Relaxed structures from a DFT study of the hcp Ru(0001) / 7.2 F atoms per nm² / CsCl-type RuAl(110) junction

They can include metastable forms and reference structures, such as a clean host or a free molecule. Learned potentials proposed many of the starting structures, and made any amorphous part.

One of the parted halves (Al5F4Ru81), relaxed in r2SCAN with the first 30 atoms held:
90
Lattice="7.231 0 0 2.4955 13.5281 0 0 0 35" pbc="T T F"
Ru 4.129 0.6 6.5
Ru 6.705 1.501 6.5
Ru 2.051 2.403 6.5
Ru 4.628 3.305 6.5
Ru 7.204 4.207 6.5
Ru 2.55 5.109 6.5
Ru 5.127 6.011 6.5
Ru 7.704 6.913 6.5
Ru 3.049 7.815 6.5
Ru 5.626 8.716 6.5
Ru 8.203 9.618 6.5
Ru 3.548 10.52 6.5
Ru 6.125 11.422 6.5
Ru 8.702 12.324 6.5
Ru 4.048 13.226 6.5
Ru 7.23 0.002 8.614
Ru 2.576 0.904 8.614
Ru 5.153 1.805 8.614
Ru 7.73 2.707 8.614
Ru 3.075 3.609 8.614
Ru 5.652 4.511 8.614
Ru 8.229 5.413 8.614
Ru 3.574 6.315 8.614
Ru 6.151 7.217 8.614
Ru 8.728 8.118 8.614
Ru 4.073 9.02 8.614
Ru 6.65 9.922 8.614
Ru 9.227 10.824 8.614
Ru 4.573 11.726 8.614
Ru 7.149 12.628 8.614
Ru 4.123 0.603 10.717
Ru 6.702 1.507 10.714
Ru 2.045 2.405 10.71
Ru 4.628 3.307 10.719
Ru 7.201 4.214 10.725
Ru 2.549 5.116 10.729
Ru 5.13 6.013 10.736
Ru 3.046 7.816 10.735
Ru 5.63 8.721 10.744
Ru 8.203 9.621 10.735
Ru 3.545 10.523 10.736
Ru 6.124 11.423 10.728
Ru 8.7 12.327 10.726
Ru 4.044 13.226 10.715
Ru 7.707 6.914 10.751
Ru 7.223 0.015 12.831
Ru 2.565 0.917 12.843
Ru 5.148 1.796 12.837
Ru 7.723 2.711 12.842
Ru 3.062 3.606 12.822
Ru 7.131 12.622 12.83
Ru 5.645 4.533 12.853
Ru 1.011 5.417 12.862
Ru 3.577 6.332 12.858
Ru 6.161 7.222 12.895
Ru 1.504 8.127 12.877
Ru 4.074 9.01 12.863
Ru 6.649 9.919 12.855
Ru 9.216 10.805 12.882
Ru 4.579 11.722 12.859
Ru 4.104 0.588 14.945
Ru 4.604 3.311 14.914
Ru 7.188 4.232 14.945
Ru 2.607 5.124 14.919
Ru 5.11 6.059 14.934
Ru 3.059 7.809 14.907
Ru 5.62 8.713 14.926
Ru 3.578 10.5 14.919
Ru 8.697 12.34 14.901
Ru 4.023 13.222 14.922
Ru 6.697 1.516 14.951
Ru 2.029 2.408 14.954
Ru 7.698 6.929 14.958
Ru 8.199 9.592 14.981
Ru 6.112 11.381 14.952
Ru 7.167 0.112 16.983
Ru 2.58 0.939 16.991
Ru 5.123 1.658 16.999
Ru 0.532 2.611 17.012
Ru 3.103 3.427 16.987
Al 1.283 5.164 17.034
Al 9.236 10.927 16.971
Ru 7.182 12.674 16.978
Al 5.671 4.212 17.101
Al 4.672 11.831 17.087
Al 6.502 7.222 17.229
F 5.57 5.798 17.979
F 7.962 6.472 18.129
F 3.473 10.869 18.13
F 6.043 8.489 18.195

One of the parted halves (Al39F3Ru38), relaxed in r2SCAN with the first 32 atoms held:
80
Lattice="7.231 0 0 2.4955 13.5281 0 0 0 35" pbc="T T F"
Ru 0.609 0.436 25.765
Al 3.024 1.282 25.765
Ru 5.44 2.128 25.765
Al 0.625 2.973 25.765
Ru 3.04 3.819 25.765
Al 5.456 4.664 25.765
Ru 7.871 5.51 25.765
Al 3.056 6.355 25.765
Ru 5.472 7.201 25.765
Al 7.887 8.046 25.765
Ru 3.072 8.892 25.765
Al 5.488 9.737 25.765
Ru 7.903 10.583 25.765
Al 3.088 11.428 25.765
Ru 5.504 12.274 25.765
Al 7.919 13.119 25.765
Ru 4.224 0.436 27.896
Al 6.64 1.282 27.896
Ru 1.824 2.128 27.896
Al 4.24 2.973 27.896
Ru 6.656 3.819 27.896
Al 1.84 4.664 27.896
Ru 4.256 5.51 27.896
Al 6.672 6.355 27.896
Ru 1.856 7.201 27.896
Al 4.272 8.046 27.896
Ru 6.688 8.892 27.896
Al 1.872 9.737 27.896
Ru 4.288 10.583 27.896
Al 6.704 11.428 27.896
Ru 9.119 12.274 27.896
Al 4.304 13.119 27.896
F 3.01 8.823 18.23
F 5.817 10.272 18.263
F 7.809 8.008 18.67
Al 4.312 2.915 19.3
Al 6.544 11.36 19.337
Al 4.17 13.141 19.349
Ru 4.162 0.402 19.414
Ru 1.834 2.13 19.404
Ru 6.773 3.955 19.399
Al 2.018 4.704 19.393
Al 6.848 6.582 19.406
Al 4.029 7.868 19.429
Al 8.912 9.38 19.388
Ru 6.619 1.348 19.469
Ru 4.504 5.452 19.456
Ru 8.956 12.285 19.479
Ru 5.473 7.244 21.438
Ru 7.901 10.551 21.373
Ru 5.437 12.263 21.45
Ru 0.587 0.433 21.492
Al 3.015 1.281 21.535
Ru 5.45 2.139 21.495
Al 0.668 2.983 21.525
Ru 3.109 3.802 21.507
Ru 7.908 5.521 21.461
Al 3.069 6.321 21.52
Ru 3.039 8.863 21.494
Al 3.076 11.406 21.51
Al 5.499 4.684 21.593
Al 5.485 9.741 21.561
Al 7.868 13.115 21.55
Al 7.862 8.037 21.67
Ru 4.227 0.442 23.642
Al 6.639 1.28 23.647
Ru 1.818 2.116 23.638
Ru 6.661 3.811 23.649
Al 1.856 4.66 23.636
Al 6.684 6.364 23.627
Al 4.289 8.049 23.644
Al 1.848 9.746 23.648
Ru 4.276 10.586 23.642
Al 6.696 11.423 23.605
Ru 9.122 12.275 23.633
Al 4.224 2.984 23.682
Ru 4.265 5.517 23.661
Ru 1.878 7.188 23.659
Ru 6.674 8.905 23.673
Al 4.315 13.107 23.666

One of the parted halves (Al5F2Ru81), relaxed in r2SCAN with the first 30 atoms held:
88
Lattice="7.231 0 0 2.4955 13.5281 0 0 0 35" pbc="T T F"
Ru 4.129 0.6 6.5
Ru 6.705 1.501 6.5
Ru 2.051 2.403 6.5
Ru 4.628 3.305 6.5
Ru 7.204 4.207 6.5
Ru 2.55 5.109 6.5
Ru 5.127 6.011 6.5
Ru 7.704 6.913 6.5
Ru 3.049 7.815 6.5
Ru 5.626 8.716 6.5
Ru 8.203 9.618 6.5
Ru 3.548 10.52 6.5
Ru 6.125 11.422 6.5
Ru 8.702 12.324 6.5
Ru 4.048 13.226 6.5
Ru 7.23 0.002 8.614
Ru 2.576 0.904 8.614
Ru 5.153 1.805 8.614
Ru 7.73 2.707 8.614
Ru 3.075 3.609 8.614
Ru 5.652 4.511 8.614
Ru 8.229 5.413 8.614
Ru 3.574 6.315 8.614
Ru 6.151 7.217 8.614
Ru 8.728 8.118 8.614
Ru 4.073 9.02 8.614
Ru 6.65 9.922 8.614
Ru 9.227 10.824 8.614
Ru 4.573 11.726 8.614
Ru 7.149 12.628 8.614
Ru 4.128 0.597 10.716
Ru 6.703 1.504 10.708
Ru 2.046 2.404 10.708
Ru 4.623 3.309 10.709
Ru 7.201 4.21 10.722
Ru 2.553 5.122 10.731
Ru 5.13 6.018 10.738
Ru 7.709 6.915 10.737
Ru 3.055 7.812 10.741
Ru 5.625 8.718 10.733
Ru 8.209 9.622 10.737
Ru 3.551 10.522 10.744
Ru 6.121 11.427 10.731
Ru 8.702 12.322 10.724
Ru 4.045 13.221 10.717
Ru 7.21 0.012 12.827
Ru 2.577 0.929 12.834
Ru 5.151 1.791 12.831
Ru 0.5 2.704 12.826
Ru 3.053 3.607 12.813
Ru 7.138 12.618 12.844
Ru 5.648 4.513 12.851
Ru 8.211 5.441 12.859
Ru 3.589 6.34 12.895
Ru 6.163 7.235 12.863
Ru 1.523 8.107 12.876
Ru 4.079 9.017 12.877
Ru 6.649 9.914 12.854
Ru 2.001 10.803 12.883
Ru 4.581 11.716 12.865
Ru 4.112 0.599 14.946
Ru 4.587 3.279 14.883
Ru 7.195 4.218 14.942
Ru 2.534 5.089 14.909
Ru 5.223 6.009 14.938
Ru 7.707 6.953 14.918
Ru 5.66 8.725 14.906
Ru 8.196 9.581 14.93
Ru 6.141 11.38 14.945
Ru 8.704 12.317 14.925
Ru 4.023 13.271 14.885
Ru 6.705 1.506 14.96
Ru 2.054 2.424 14.98
Ru 3.056 7.851 14.983
Ru 3.568 10.489 14.992
Al 3.702 6.138 16.867
Ru 7.193 0.042 16.999
Ru 2.591 0.987 17
Ru 5.142 1.643 17.002
Ru 0.542 2.569 17.024
Al 5.659 4.195 17.03
Al 4.632 11.921 16.973
Ru 7.159 12.694 16.962
Ru 3.132 3.517 17.055
Al 9.216 10.835 17.052
Al 1.114 5.085 17.155
F 7.793 6.225 18.245
F 1.88 10.108 18.54

One of the parted halves (Al39F5Ru38), relaxed in r2SCAN with the first 32 atoms held:
82
Lattice="7.231 0 0 2.4955 13.5281 0 0 0 35" pbc="T T F"
Ru 0.609 0.436 25.765
Al 3.024 1.282 25.765
Ru 5.44 2.128 25.765
Al 0.625 2.973 25.765
Ru 3.04 3.819 25.765
Al 5.456 4.664 25.765
Ru 7.871 5.51 25.765
Al 3.056 6.355 25.765
Ru 5.472 7.201 25.765
Al 7.887 8.046 25.765
Ru 3.072 8.892 25.765
Al 5.488 9.737 25.765
Ru 7.903 10.583 25.765
Al 3.088 11.428 25.765
Ru 5.504 12.274 25.765
Al 7.919 13.119 25.765
Ru 4.224 0.436 27.896
Al 6.64 1.282 27.896
Ru 1.824 2.128 27.896
Al 4.24 2.973 27.896
Ru 6.656 3.819 27.896
Al 1.84 4.664 27.896
Ru 4.256 5.51 27.896
Al 6.672 6.355 27.896
Ru 1.856 7.201 27.896
Al 4.272 8.046 27.896
Ru 6.688 8.892 27.896
Al 1.872 9.737 27.896
Ru 4.288 10.583 27.896
Al 6.704 11.428 27.896
Ru 9.119 12.274 27.896
Al 4.304 13.119 27.896
F 5.602 7.387 18.118
F 8.785 10.514 18.077
F 3.277 8.665 18.222
F 8.024 7.906 18.631
F 5.606 9.972 18.622
Al 4.275 2.906 19.344
Al 6.861 6.612 19.334
Al 4.685 8.48 19.289
Al 1.841 9.272 19.267
Ru 4.117 0.374 19.415
Ru 1.786 2.108 19.406
Ru 6.683 3.974 19.425
Al 1.935 4.625 19.412
Ru 8.962 12.369 19.405
Al 4.176 13.128 19.36
Ru 6.6 1.35 19.464
Ru 4.398 5.406 19.474
Al 6.483 11.347 19.495
Ru 7.901 5.535 21.441
Ru 5.466 7.266 21.37
Ru 3.097 8.888 21.437
Ru 7.913 10.531 21.384
Ru 0.567 0.428 21.485
Al 3.001 1.292 21.533
Ru 5.439 2.127 21.515
Al 0.66 2.985 21.525
Ru 3.099 3.808 21.514
Al 3.073 6.348 21.517
Al 3.055 11.402 21.469
Ru 5.416 12.283 21.511
Al 7.866 13.089 21.538
Al 5.476 4.695 21.585
Al 7.89 8.043 21.636
Al 5.51 9.769 21.663
Ru 4.227 0.443 23.636
Ru 1.813 2.119 23.64
Ru 6.654 3.81 23.64
Al 1.846 4.661 23.624
Al 6.681 6.36 23.612
Al 4.286 8.051 23.646
Al 1.868 9.73 23.634
Al 6.703 11.418 23.623
Ru 9.121 12.271 23.627
Al 6.64 1.275 23.653
Al 4.215 2.986 23.685
Ru 4.26 5.521 23.661
Ru 1.876 7.186 23.652
Ru 6.692 8.889 23.672
Ru 4.264 10.597 23.657
Al 4.303 13.119 23.681

One of the parted halves (Al5F3Ru81), relaxed in r2SCAN with the first 30 atoms held:
89
Lattice="7.231 0 0 2.4955 13.5281 0 0 0 35" pbc="T T F"
Ru 4.129 0.6 6.5
Ru 6.705 1.501 6.5
Ru 2.051 2.403 6.5
Ru 4.628 3.305 6.5
Ru 7.204 4.207 6.5
Ru 2.55 5.109 6.5
Ru 5.127 6.011 6.5
Ru 7.704 6.913 6.5
Ru 3.049 7.815 6.5
Ru 5.626 8.716 6.5
Ru 8.203 9.618 6.5
Ru 3.548 10.52 6.5
Ru 6.125 11.422 6.5
Ru 8.702 12.324 6.5
Ru 4.048 13.226 6.5
Ru 7.23 0.002 8.614
Ru 2.576 0.904 8.614
Ru 5.153 1.805 8.614
Ru 7.73 2.707 8.614
Ru 3.075 3.609 8.614
Ru 5.652 4.511 8.614
Ru 8.229 5.413 8.614
Ru 3.574 6.315 8.614
Ru 6.151 7.217 8.614
Ru 8.728 8.118 8.614
Ru 4.073 9.02 8.614
Ru 6.65 9.922 8.614
Ru 9.227 10.824 8.614
Ru 4.573 11.726 8.614
Ru 7.149 12.628 8.614
Ru 4.125 0.6 10.717
Ru 6.703 1.507 10.71
Ru 2.047 2.406 10.711
Ru 4.621 3.31 10.714
Ru 7.202 4.213 10.725
Ru 2.551 5.122 10.734
Ru 5.13 6.016 10.738
Ru 7.707 6.912 10.743
Ru 3.049 7.809 10.738
Ru 5.633 8.715 10.736
Ru 8.205 9.62 10.734
Ru 3.548 10.526 10.736
Ru 6.125 11.425 10.727
Ru 8.701 12.327 10.726
Ru 4.045 13.228 10.716
Ru 7.221 0.019 12.833
Ru 2.569 0.923 12.844
Ru 5.148 1.791 12.828
Ru 0.5 2.71 12.832
Ru 3.049 3.617 12.819
Ru 5.647 4.515 12.849
Ru 7.136 12.62 12.833
Ru 8.226 5.443 12.876
Ru 3.586 6.33 12.896
Ru 6.159 7.226 12.88
Ru 1.51 8.118 12.878
Ru 4.084 9.01 12.857
Ru 6.645 9.916 12.855
Ru 9.223 10.807 12.868
Ru 4.584 11.725 12.855
Ru 4.107 0.587 14.943
Ru 4.586 3.277 14.879
Ru 7.199 4.223 14.939
Ru 7.711 6.954 14.923
Ru 3.058 7.861 14.935
Ru 5.635 8.726 14.909
Ru 3.581 10.502 14.917
Ru 8.705 12.331 14.9
Ru 4.028 13.235 14.917
Ru 6.697 1.525 14.951
Ru 2.044 2.422 14.975
Ru 2.543 5.155 14.977
Ru 5.19 6.027 14.962
Ru 8.207 9.593 14.955
Ru 6.111 11.376 14.954
Ru 7.165 0.096 16.976
Ru 2.59 0.95 17.001
Ru 5.119 1.635 16.993
Ru 0.545 2.574 17.022
Ru 3.139 3.486 17.03
Al 5.668 4.181 17.017
Al 3.767 6.195 17.025
Al 2.013 10.896 16.974
Ru 7.185 12.654 16.974
Al 4.667 11.856 17.08
Al 1.113 5.077 17.157
F 3.485 10.875 18.123
F 7.815 6.243 18.223
F 3.633 7.143 18.376

One of the parted halves (Al39F4Ru38), relaxed in r2SCAN with the first 32 atoms held:
81
Lattice="7.231 0 0 2.4955 13.5281 0 0 0 35" pbc="T T F"
Ru 0.609 0.436 25.765
Al 3.024 1.282 25.765
Ru 5.44 2.128 25.765
Al 0.625 2.973 25.765
Ru 3.04 3.819 25.765
Al 5.456 4.664 25.765
Ru 7.871 5.51 25.765
Al 3.056 6.355 25.765
Ru 5.472 7.201 25.765
Al 7.887 8.046 25.765
Ru 3.072 8.892 25.765
Al 5.488 9.737 25.765
Ru 7.903 10.583 25.765
Al 3.088 11.428 25.765
Ru 5.504 12.274 25.765
Al 7.919 13.119 25.765
Ru 4.224 0.436 27.896
Al 6.64 1.282 27.896
Ru 1.824 2.128 27.896
Al 4.24 2.973 27.896
Ru 6.656 3.819 27.896
Al 1.84 4.664 27.896
Ru 4.256 5.51 27.896
Al 6.672 6.355 27.896
Ru 1.856 7.201 27.896
Al 4.272 8.046 27.896
Ru 6.688 8.892 27.896
Al 1.872 9.737 27.896
Ru 4.288 10.583 27.896
Al 6.704 11.428 27.896
Ru 9.119 12.274 27.896
Al 4.304 13.119 27.896
F 2.995 8.873 18.202
F 7.913 10.389 18.152
F 7.825 7.832 18.598
F 5.421 9.763 18.683
Al 4.284 2.922 19.335
Al 8.8 9.258 19.284
Al 4.191 13.12 19.329
Ru 4.134 0.314 19.409
Ru 1.805 2.109 19.408
Ru 6.709 3.937 19.399
Al 1.969 4.643 19.426
Al 6.855 6.488 19.399
Al 4.343 8.387 19.385
Al 6.532 11.163 19.37
Ru 6.622 1.361 19.472
Ru 4.455 5.558 19.473
Ru 8.978 12.414 19.455
Ru 5.455 7.232 21.393
Ru 3.016 8.904 21.449
Ru 7.92 10.515 21.383
Ru 5.452 12.252 21.443
Ru 0.59 0.425 21.487
Al 3.015 1.277 21.524
Ru 5.445 2.126 21.507
Al 0.661 2.98 21.522
Ru 3.1 3.802 21.517
Ru 7.91 5.519 21.475
Al 3.055 6.356 21.519
Al 3.074 11.419 21.492
Al 5.487 4.67 21.565
Al 7.877 13.089 21.561
Al 7.843 8.018 21.663
Al 5.484 9.74 21.65
Ru 4.228 0.441 23.636
Al 6.645 1.276 23.649
Ru 1.819 2.115 23.636
Ru 6.657 3.809 23.642
Al 1.855 4.658 23.642
Al 6.675 6.36 23.621
Al 4.277 8.052 23.621
Al 6.697 11.421 23.614
Ru 9.125 12.274 23.636
Al 4.223 2.986 23.684
Ru 4.264 5.522 23.654
Ru 1.874 7.184 23.659
Ru 6.679 8.893 23.68
Al 1.857 9.735 23.664
Ru 4.265 10.594 23.654
Al 4.32 13.11 23.657

One of the parted halves (Al39F3Ru38, net moment 6.2 μB), relaxed in r2SCAN with the first 32 atoms held:
80
Lattice="7.231 0 0 2.4955 13.5281 0 0 0 35" pbc="T T F"
Ru 0.609 0.436 25.765
Al 3.024 1.282 25.765
Ru 5.44 2.128 25.765
Al 0.625 2.973 25.765
Ru 3.04 3.819 25.765
Al 5.456 4.664 25.765
Ru 7.871 5.51 25.765
Al 3.056 6.355 25.765
Ru 5.472 7.201 25.765
Al 7.887 8.046 25.765
Ru 3.072 8.892 25.765
Al 5.488 9.737 25.765
Ru 7.903 10.583 25.765
Al 3.088 11.428 25.765
Ru 5.504 12.274 25.765
Al 7.919 13.119 25.765
Ru 4.224 0.436 27.896
Al 6.64 1.282 27.896
Ru 1.824 2.128 27.896
Al 4.24 2.973 27.896
Ru 6.656 3.819 27.896
Al 1.84 4.664 27.896
Ru 4.256 5.51 27.896
Al 6.672 6.355 27.896
Ru 1.856 7.201 27.896
Al 4.272 8.046 27.896
Ru 6.688 8.892 27.896
Al 1.872 9.737 27.896
Ru 4.288 10.583 27.896
Al 6.704 11.428 27.896
Ru 9.119 12.274 27.896
Al 4.304 13.119 27.896
F 3.014 8.852 18.237
F 5.811 10.265 18.257
F 7.815 8 18.654
Al 4.336 2.935 19.327
Al 6.536 11.357 19.331
Ru 4.154 0.413 19.417
Ru 6.65 1.34 19.433
Ru 1.857 2.141 19.409
Ru 6.785 3.98 19.417
Al 2.023 4.712 19.383
Ru 4.488 5.472 19.417
Al 6.829 6.597 19.401
Al 4.053 7.902 19.439
Al 8.907 9.338 19.407
Al 4.178 13.142 19.361
Ru 8.943 12.32 19.471
Ru 7.909 10.553 21.346
Ru 5.473 7.243 21.441
Ru 5.453 12.256 21.449
Ru 0.594 0.428 21.495
Al 3.021 1.28 21.548
Ru 5.453 2.142 21.494
Al 0.657 2.963 21.548
Ru 3.08 3.803 21.502
Ru 7.888 5.503 21.451
Al 3.06 6.321 21.503
Ru 3.039 8.86 21.503
Al 3.086 11.406 21.507
Al 5.462 4.684 21.592
Al 5.488 9.738 21.56
Al 7.876 13.127 21.561
Al 7.861 8.029 21.673
Ru 4.228 0.442 23.647
Al 6.639 1.28 23.645
Ru 1.819 2.114 23.645
Ru 6.657 3.812 23.649
Al 1.85 4.658 23.636
Al 6.679 6.362 23.627
Al 4.29 8.048 23.646
Al 1.849 9.747 23.648
Ru 4.279 10.586 23.641
Al 6.701 11.423 23.604
Ru 9.124 12.274 23.632
Al 4.224 2.985 23.673
Ru 4.258 5.518 23.659
Ru 1.876 7.185 23.655
Ru 6.677 8.906 23.67
Al 4.318 13.105 23.663
